Relaxed structures from a DFT study of Al on N's site in a stack of amorphous SiO2 between TiN(001) electrodes with 1.7 more O per nm²

They can include metastable forms and reference structures, such as a clean host or a free molecule. Learned potentials proposed many of the starting structures, and made any amorphous part.

A periodic cell (AlN64O92Si44Ti65), relaxed in r2SCAN:
266
Lattice="10.79 0 0 0 10.79 0 -0.142 -1.2255 29.3194" pbc="T T T"
N 3.239 2.697 0.038
N 0.777 4.353 0.045
N 4.91 5.166 0.023
N 2.399 6.885 0.016
Ti 4.444 7.313 0.048
N 4.011 9.337 0.03
N 1.553 0.213 0.1
Ti 3.636 0.566 0.086
N 5.746 1.033 0.101
Ti 7.829 1.396 0.12
N 9.932 1.864 0.081
Ti 9.575 3.958 0.076
Ti 2.82 4.768 0.143
N 9.033 6.035 0.133
N 6.587 7.702 0.096
N 10.689 8.522 0.123
N 8.249 10.185 0.05
Ti 1.194 2.287 0.187
Ti 8.645 8.117 0.202
Ti 10.294 10.612 0.206
N 3.669 0.624 2.133
Ti 5.742 1.05 2.148
N 7.808 1.471 2.148
Ti 3.313 2.7 2.148
N 5.344 3.122 2.105
N 2.838 4.782 2.128
Ti 4.944 5.181 2.116
N 6.984 5.598 2.126
N 0.337 6.438 2.142
N 4.482 7.258 2.123
N 1.998 8.926 2.139
Ti 4.049 9.338 2.139
N 6.143 9.757 2.133
Ti 1.601 0.155 2.19
Ti 9.868 1.908 2.183
N 1.187 2.286 2.153
N 9.462 3.946 2.159
Ti 0.73 4.396 2.17
Ti 9.043 5.978 2.174
Ti 2.416 6.901 2.155
Ti 6.535 7.657 2.172
N 8.64 8.098 2.179
Ti 10.764 8.485 2.201
Ti 8.204 10.192 2.193
N 10.296 10.59 2.182
Ti 7.387 3.542 2.29
Ti 3.678 0.626 4.212
Ti 2.835 4.781 4.245
Ti 4.482 7.263 4.249
N 1.595 0.203 4.279
N 5.727 1.037 4.272
Ti 7.797 1.421 4.284
N 9.892 1.871 4.31
Ti 1.191 2.287 4.291
N 3.254 2.699 4.254
Ti 5.291 3.126 4.305
N 7.394 3.535 4.287
Ti 9.505 3.957 4.302
N 0.764 4.37 4.274
N 4.903 5.197 4.255
Ti 6.963 5.639 4.292
N 9.058 6.027 4.288
Ti 0.344 6.438 4.28
N 2.408 6.862 4.268
N 6.554 7.693 4.274
Ti 8.634 8.1 4.291
N 10.725 8.497 4.284
Ti 2.001 8.926 4.345
N 4.07 9.344 4.27
Ti 6.154 9.743 4.291
N 8.218 10.164 4.287
Ti 10.295 10.578 4.289
Ti 3.238 2.664 6.337
Ti 7.415 3.534 6.319
N 10.296 -0.208 6.402
Ti 1.618 0.193 6.383
N 3.67 0.637 6.426
Ti 5.732 1.057 6.397
N 7.812 1.46 6.449
Ti 9.875 1.874 6.357
N 1.173 2.281 6.36
N 5.326 3.127 6.421
Ti 0.734 4.371 6.37
N 2.832 4.779 6.381
Ti 4.923 5.191 6.399
N 6.979 5.612 6.426
Ti 9.049 5.978 6.413
N 0.337 6.431 6.436
Ti 2.415 6.876 6.372
N 4.476 7.274 6.409
Ti 6.529 7.678 6.355
N 8.634 8.092 6.397
Ti 10.73 8.506 6.382
N 2.006 8.927 6.423
Ti 4.066 9.384 6.387
N 6.144 9.762 6.406
Ti 8.204 10.188 6.37
N 9.473 3.93 6.455
Ti 10.282 -0.328 8.428
Ti 1.253 2.258 8.38
N 3.242 2.734 8.388
Ti 5.223 3.122 8.444
N 0.764 4.317 8.435
Ti 2.842 4.782 8.401
Ti 4.447 7.267 8.449
Ti 8.642 8.077 8.388
Ti 2.014 8.949 8.445
N 1.594 0.195 8.479
N 5.746 1.058 8.52
Ti 7.758 1.324 8.479
Ti 9.603 4.04 8.515
N 4.896 5.204 8.542
Ti 6.905 5.791 8.478
N 9.035 6.001 8.535
N 2.432 6.855 8.492
N 6.545 7.691 8.466
N 10.705 8.487 8.533
N 4.058 9.395 8.493
N 8.23 10.163 8.47
Ti 0.349 6.46 8.618
Ti 6.131 9.747 8.553
Ti 3.706 0.683 8.704
N 9.787 1.831 9.086
O 6.339 9.567 10.439
O 1.145 2.072 10.535
Al 7.268 3.861 10.502
O 0.552 6.027 10.455
O 3.634 1.405 10.58
Si 10.425 1.451 10.633
O 10.48 -0.223 10.686
O 6.838 5.623 10.695
O 2.617 4.079 10.891
O 4.138 7.999 10.894
O 1.743 8.769 10.925
O 8.968 4.086 11.031
Si 2.607 2.432 11.239
Si 1.474 5.184 11.442
Si 5.438 8.868 11.51
Si 0.642 9.691 11.707
O 8.523 7.453 11.809
Si 2.804 7.836 11.822
Si 7.164 6.551 11.981
O 9.891 1.971 12.072
O 2.393 6.323 12.154
Si 9.825 3.595 12.321
O 0.501 4.285 12.382
O 6.069 7.65 12.367
O 1.377 0.001 12.577
O 4.943 10.003 12.55
O 10.655 8.677 12.652
O 2.506 2.259 12.866
Si 9.347 7.903 13.138
O 7.307 5.615 13.304
O 3 8.512 13.285
Si 2.027 0.952 13.704
O 9.154 3.889 13.769
Si 4.06 9.623 13.841
O 9.712 6.51 13.898
Si 8.608 5.343 14.232
O 8.551 8.893 14.152
O 3.276 0.149 14.362
O 0.909 1.232 14.833
O 5.013 8.985 14.963
Si 8.721 9.249 15.741
O 8.265 5.47 15.803
O 9.979 -0.509 15.944
Si 0.417 0.551 16.234
O 7.222 9.699 16.286
Si 5.654 9.171 16.431
O 9.214 7.89 16.46
O 1.821 0.061 16.92
Si 9.093 6.347 16.9
O 10.506 5.591 17.112
O 4.538 -0.681 17.198
O 10.529 1.658 17.181
O 5.71 7.723 17.178
Si 3.021 -0.555 17.837
O 2.4 8.752 18.102
O 8.399 6.394 18.347
O 1.869 6.08 18.363
Si 0.504 5.208 18.486
Si 10.534 2.189 18.702
O 0.562 3.598 18.655
Si 5.603 7.311 18.747
O 6.066 5.76 18.959
Si 2.526 7.423 19.002
O 3.287 0.343 19.176
O 8.984 2.266 19.218
O 4.089 7.226 19.271
O 6.306 8.573 19.535
O 0.534 1.128 19.634
O 6.899 0.515 19.745
O 10.444 5.697 19.788
Si 8.937 6.267 19.871
O 6.641 3.168 19.958
Si 7.681 1.909 20.141
Si 6.459 4.775 20.198
O 1.839 7.724 20.441
O 8.978 7.713 20.522
Si 6.365 9.918 20.475
O 7.924 5.294 20.681
Si 3.475 0.269 20.799
O 10.135 -0.825 20.952
O 4.844 -0.611 21.044
Si 0.506 0.304 21.031
O 2.448 5.189 20.951
O 2.007 -0.272 21.314
O 5.28 5.024 21.271
Si 9.012 8.951 21.536
O 3.684 1.653 21.646
Si 2.004 6.645 21.63
O 7.513 9.585 21.592
O 8.194 1.701 21.676
Si 3.813 5.179 21.898
O 0.026 1.324 22.19
O 0.697 6.695 22.524
O 3.425 6.676 22.491
Si 9.361 1.669 22.811
O 3.625 4.003 22.951
O 9.497 8.421 22.987
Si 3.683 2.403 23.096
O 9.142 5.839 23.173
O 9.502 3.173 23.376
Si 10.207 7.031 23.441
O 7.094 4.104 23.7
O 5.147 2.165 23.809
O 2.329 2.066 23.934
Si 8.672 4.467 23.883
O 9.055 0.562 23.983
Si 6.124 3.162 24.632
O -0.021 7.192 24.948
O 1.788 9.208 25.047
O 3.883 0.136 25.103
Si 1.444 2.18 25.288
O 9.068 4.726 25.42
Si 9.709 0.213 25.456
O 0.322 1.031 25.452
O 0.676 3.576 25.509
O 5.138 4.154 25.46
O 4.153 8.246 25.516
O 7.141 2.415 25.644
O 6.294 6.592 25.565
Si 3.229 9.537 25.675
Si 0.572 8.423 25.831
O 10.116 9.489 25.883
Si 10.22 4.16 26.388
Si 5.798 5.264 26.417
Si 5.3 7.576 26.415
O 2.501 1.973 26.515
O 8.621 0.618 26.604
Si 3.747 0.929 26.563
Si 7.966 2.085 27
O 3.244 -0.556 27.23
O 5 1.59 27.245
O 9.401 2.952 27.195
O 4.647 6.202 27.22
O 1.243 7.97 27.221
O 6.887 4.619 27.362
O -0.003 5.226 27.406
O 6.005 8.604 27.377
N 7.38 2.124 28.631
Ti 1.731 7.723 29.056
Ti 5.116 1.856 29.163
Ti 6.844 4.491 29.262
Ti 0.197 5.237 29.269
Ti 6.067 8.54 29.278

A periodic cell (AlN64O92Si44Ti65), relaxed in r2SCAN:
266
Lattice="10.79 0 0 0 10.79 0 -0.142 -1.2255 29.3194" pbc="T T T"
N 3.235 2.687 0.024
N 0.773 4.345 0.041
N 4.901 5.157 0.019
N 2.398 6.874 0.006
Ti 4.426 7.309 0.031
N 4.008 9.325 0.023
N 8.246 10.175 0.033
N 1.548 0.21 0.092
Ti 3.629 0.559 0.076
N 5.741 1.025 0.094
Ti 7.824 1.386 0.109
N 9.925 1.853 0.072
Ti 9.575 3.951 0.075
Ti 2.816 4.76 0.141
N 9.032 6.027 0.115
N 6.581 7.694 0.093
N 10.68 8.512 0.117
Ti 1.191 2.277 0.18
Ti 8.648 8.112 0.192
Ti 10.284 10.603 0.195
N 3.662 0.613 2.13
Ti 5.73 1.044 2.138
N 7.803 1.46 2.135
N 1.182 2.278 2.148
Ti 3.303 2.684 2.134
N 5.34 3.112 2.094
N 9.456 3.936 2.147
N 2.831 4.771 2.121
Ti 4.936 5.168 2.121
N 6.982 5.587 2.098
N 0.333 6.428 2.14
Ti 2.408 6.895 2.144
N 4.476 7.249 2.112
N 1.993 8.917 2.125
Ti 4.044 9.332 2.134
N 6.138 9.747 2.125
Ti 1.596 0.147 2.184
Ti 9.872 1.898 2.174
Ti 0.722 4.388 2.172
Ti 9.042 5.973 2.152
Ti 6.53 7.639 2.17
N 8.633 8.086 2.165
Ti 10.761 8.471 2.198
Ti 8.199 10.181 2.177
N 10.291 10.578 2.17
Ti 7.379 3.528 2.277
Ti 3.676 0.613 4.217
N 3.245 2.69 4.245
Ti 2.831 4.782 4.236
N 4.903 5.185 4.248
Ti 6.96 5.614 4.23
N 1.591 0.192 4.272
N 5.724 1.027 4.257
Ti 7.794 1.408 4.28
N 9.887 1.862 4.298
Ti 1.184 2.284 4.28
Ti 5.286 3.113 4.301
N 7.39 3.528 4.277
Ti 9.493 3.95 4.272
N 0.758 4.359 4.269
N 9.048 6.007 4.305
Ti 0.331 6.416 4.282
N 2.406 6.85 4.268
Ti 4.488 7.255 4.267
N 6.55 7.677 4.263
Ti 8.627 8.078 4.277
N 10.717 8.488 4.278
Ti 1.997 8.904 4.328
N 4.064 9.332 4.262
Ti 6.149 9.737 4.277
N 8.215 10.148 4.271
Ti 10.287 10.567 4.277
Ti 9.87 1.864 6.338
Ti 3.233 2.67 6.329
Ti 7.412 3.559 6.318
Ti 8.2 10.168 6.347
N 10.296 -0.215 6.386
Ti 1.612 0.19 6.374
N 3.669 0.627 6.422
Ti 5.726 1.044 6.378
N 7.805 1.448 6.405
N 1.169 2.268 6.352
N 5.316 3.122 6.389
N 9.464 3.913 6.444
Ti 0.721 4.34 6.369
N 2.826 4.772 6.383
Ti 4.933 5.198 6.372
N 6.971 5.592 6.433
N 0.331 6.413 6.401
Ti 2.4 6.856 6.385
N 4.471 7.264 6.396
Ti 6.547 7.63 6.352
N 8.632 8.072 6.366
Ti 10.72 8.498 6.378
N 2.002 8.915 6.415
Ti 4.072 9.364 6.377
N 6.142 9.741 6.394
Ti 9.033 5.96 6.493
Ti 8.603 8.165 8.343
Ti 10.3 -0.333 8.409
Ti 7.777 1.291 8.402
Ti 1.271 2.252 8.372
N 3.238 2.729 8.382
Ti 5.186 3.123 8.363
Ti 2.817 4.763 8.401
Ti 4.442 7.288 8.417
N 6.545 7.652 8.439
Ti 1.996 8.938 8.432
N 1.592 0.186 8.485
N 5.77 1.094 8.533
N 0.761 4.314 8.464
Ti 0.396 6.413 8.503
N 2.452 6.847 8.523
N 10.702 8.478 8.537
N 4.066 9.38 8.495
Ti 6.136 9.759 8.53
N 8.23 10.139 8.451
Ti 3.712 0.661 8.642
Ti 9.592 3.929 8.552
N 4.96 5.193 8.552
N 8.946 5.981 8.559
Al 6.826 5.774 8.737
N 9.774 1.799 9.089
Ti 9.339 6.064 10.446
O 6.378 9.622 10.443
O 3.66 1.426 10.585
Si 10.425 1.451 10.624
O 1.145 2.081 10.556
O 7.125 5.905 10.613
O 0.504 6.068 10.61
O 10.482 -0.22 10.733
O 2.622 4.091 10.903
O 9.334 4.203 10.895
O 4.177 8.061 10.94
O 1.749 8.771 10.975
Si 2.621 2.425 11.238
Si 1.539 5.189 11.522
Si 5.45 8.98 11.514
Si 0.672 9.724 11.741
O 8.609 7.488 11.873
Si 2.848 7.883 11.857
Si 7.128 6.656 12.023
O 9.871 2.01 12.053
O 2.468 6.352 12.159
Si 9.922 3.62 12.304
O 6.112 7.796 12.426
O 0.599 4.307 12.517
O 1.416 0.029 12.602
O 4.938 10.098 12.564
O 10.705 8.719 12.734
O 2.526 2.285 12.878
Si 9.41 7.962 13.25
O 7.292 5.718 13.327
O 3.039 8.547 13.326
Si 2.05 0.989 13.73
O 9.119 3.945 13.676
O 9.734 6.526 13.929
Si 4.089 9.682 13.866
Si 8.596 5.369 14.229
O 8.555 8.924 14.212
O 3.291 0.191 14.408
O 0.912 1.251 14.847
O 5.069 9.05 14.969
O 8.271 5.468 15.801
Si 8.733 9.266 15.814
O 9.998 -0.504 15.99
Si 0.432 0.574 16.256
O 7.242 9.713 16.356
O 9.23 7.88 16.478
Si 5.665 9.186 16.462
O 1.833 0.08 16.933
Si 9.095 6.334 16.918
O 10.499 5.564 17.128
O 4.54 -0.681 17.224
O 10.536 1.684 17.189
O 5.713 7.723 17.176
Si 3.021 -0.551 17.857
O 2.391 8.757 18.105
O 1.856 6.087 18.367
O 8.392 6.386 18.357
Si 0.502 5.202 18.51
Si 10.531 2.188 18.722
O 0.566 3.594 18.691
Si 5.599 7.306 18.747
O 6.061 5.755 18.957
Si 2.519 7.426 19.006
O 3.282 0.348 19.191
O 8.978 2.261 19.224
O 4.083 7.223 19.259
O 6.299 8.57 19.534
O 0.525 1.106 19.633
O 6.89 0.508 19.745
O 10.434 5.699 19.801
Si 8.925 6.261 19.887
O 6.632 3.161 19.954
Si 7.672 1.902 20.147
Si 6.447 4.766 20.199
O 1.84 7.731 20.446
O 8.959 7.709 20.53
Si 6.357 9.913 20.481
O 7.911 5.284 20.685
Si 3.469 0.265 20.814
O 10.129 -0.84 20.961
O 4.836 -0.621 21.049
Si 0.498 0.291 21.039
O 2.433 5.194 20.954
O 2.001 -0.28 21.323
O 5.263 5.016 21.262
Si 9.001 8.944 21.549
Si 1.998 6.651 21.638
O 7.503 9.581 21.597
O 3.682 1.649 21.65
O 8.182 1.691 21.678
Si 3.8 5.174 21.9
O 0.015 1.319 22.186
O 0.691 6.713 22.525
O 3.422 6.673 22.492
Si 9.35 1.661 22.816
O 3.612 3.997 22.949
O 9.478 8.412 22.998
Si 3.677 2.397 23.103
O 9.144 5.829 23.163
O 9.494 3.165 23.371
Si 10.199 7.026 23.45
O 7.089 4.099 23.691
O 5.143 2.162 23.807
O 2.319 2.057 23.929
Si 8.667 4.46 23.881
O 9.046 0.548 23.979
Si 6.121 3.16 24.631
O -0.031 7.181 24.955
O 1.779 9.193 25.041
O 3.87 0.127 25.09
Si 1.435 2.169 25.286
O 0.312 1.019 25.44
O 9.065 4.723 25.415
Si 9.7 0.201 25.456
O 0.667 3.566 25.497
O 5.134 4.154 25.452
O 4.15 8.238 25.502
O 7.143 2.413 25.636
O 6.291 6.588 25.558
Si 3.221 9.526 25.667
Si 0.567 8.412 25.84
O 10.108 9.479 25.88
Si 10.217 4.152 26.384
Si 5.796 5.261 26.413
Si 5.298 7.574 26.408
O 2.493 1.96 26.509
O 8.611 0.611 26.599
Si 3.743 0.918 26.554
Si 7.961 2.081 26.998
O 3.242 -0.567 27.22
O 4.998 1.581 27.228
O 9.398 2.943 27.186
O 4.643 6.198 27.212
O 1.237 7.966 27.227
O 6.882 4.613 27.356
O 0.003 5.216 27.396
O 6 8.6 27.369
N 7.375 2.119 28.627
Ti 1.728 7.715 29.078
Ti 5.105 1.843 29.153
Ti 6.836 4.487 29.264
Ti 0.192 5.227 29.262
Ti 6.062 8.53 29.277
